Relaxed structures from a DFT study of the aqueous oxidation of the Si-H bond of Si(OH)F2-H by HO2⁻; 3 further explicit waters, multistep oxidation

They can include metastable forms and fragments. Learned potentials proposed many of the starting structures.

The reactants' complex (2 F, 9 H, 6 O and 1 Si atoms, charge -1, singlet), relaxed in B3LYP-D4 in a continuum of water:
18
pbc="F F F"
O 0.356 -1.094 -0.061
Si 1.161 -2.418 -0.309
F 1.643 -2.574 -1.855
F 2.578 -2.444 0.488
H 0.493 -3.683 0.027
O 1.256 0.996 1.293
O 0.058 1.644 1.774
O -1.667 -0.656 1.72
O -0.82 2.776 -0.486
O -0.643 0.497 -1.947
H 0.911 0.187 0.802
H -0.26 2.141 0.965
H -1.017 -0.978 1.05
H -1.277 0.21 1.951
H -0.201 3.416 -0.87
H -0.774 1.98 -1.08
H -0.284 -0.144 -1.269
H -1.511 0.144 -2.194

The products' complex (2 F, 9 H, 6 O and 1 Si atoms, charge -1, singlet), relaxed in B3LYP-D4 in a continuum of water:
18
pbc="F F F"
O 0.051 -1.607 -0.042
Si -0.179 -0.685 1.348
F 1.153 -1.482 2.128
F -1.48 0.112 0.579
H -0.796 -1.728 3.228
O -1.229 -1.195 2.546
O -2.27 0.331 -2.083
O 0.609 0.8 1.472
O 0.518 -0.095 -2.369
O 0.983 2.219 -0.866
H 0.768 -2.252 0.047
H -1.348 0.208 -2.395
H 1.467 0.739 1.917
H -2.162 0.262 -1.115
H 0.398 -0.698 -1.602
H 0.758 0.76 -1.943
H 1.894 2.55 -0.851
H 0.864 1.762 0.002

An intermediate (2 F, 9 H, 6 O and 1 Si atoms, charge -1, singlet), relaxed in B3LYP-D4 in a continuum of water:
18
pbc="F F F"
O 0.475 -0.318 1.707
Si 1.742 0.091 0.671
F 1.154 -1.083 -0.464
F 2.337 1.273 1.797
H 3.033 -0.626 0.732
O -0.863 1.417 -1.831
O -1.733 1.907 -0.787
O 1.469 1.287 -0.491
O -1.184 -2.122 -1.376
O -2.069 -0.359 0.604
H 0.481 0.187 2.534
H -1.2 -0.359 1.071
H 0.022 1.374 -1.375
H -1.929 1.075 -0.263
H -0.296 -1.811 -1.096
H -1.199 -3.066 -1.155
H 1.707 2.177 -0.188
H -1.946 -1.045 -0.09

An intermediate (2 F, 9 H, 6 O and 1 Si atoms, charge -1, singlet), relaxed in B3LYP-D4 in a continuum of water:
18
pbc="F F F"
O 2.018 -0.107 -0.588
Si 1.173 -1.062 -1.655
F 2.369 -0.848 -2.859
F 1.558 -2.668 -1.559
H 0.138 -0.565 -2.599
O -0.277 -1.312 -0.605
O -0.058 -1.927 0.698
O -2.352 0.381 -0.321
O -1.319 2.129 1.482
O 0.736 0.411 1.839
H 1.593 0.1 0.27
H -1.744 1.57 0.78
H -1.588 -0.239 -0.473
H -2.565 0.739 -1.195
H 0.028 1.107 1.794
H -1.041 2.939 1.027
H 1.163 0.498 2.704
H 0.168 -1.144 1.26
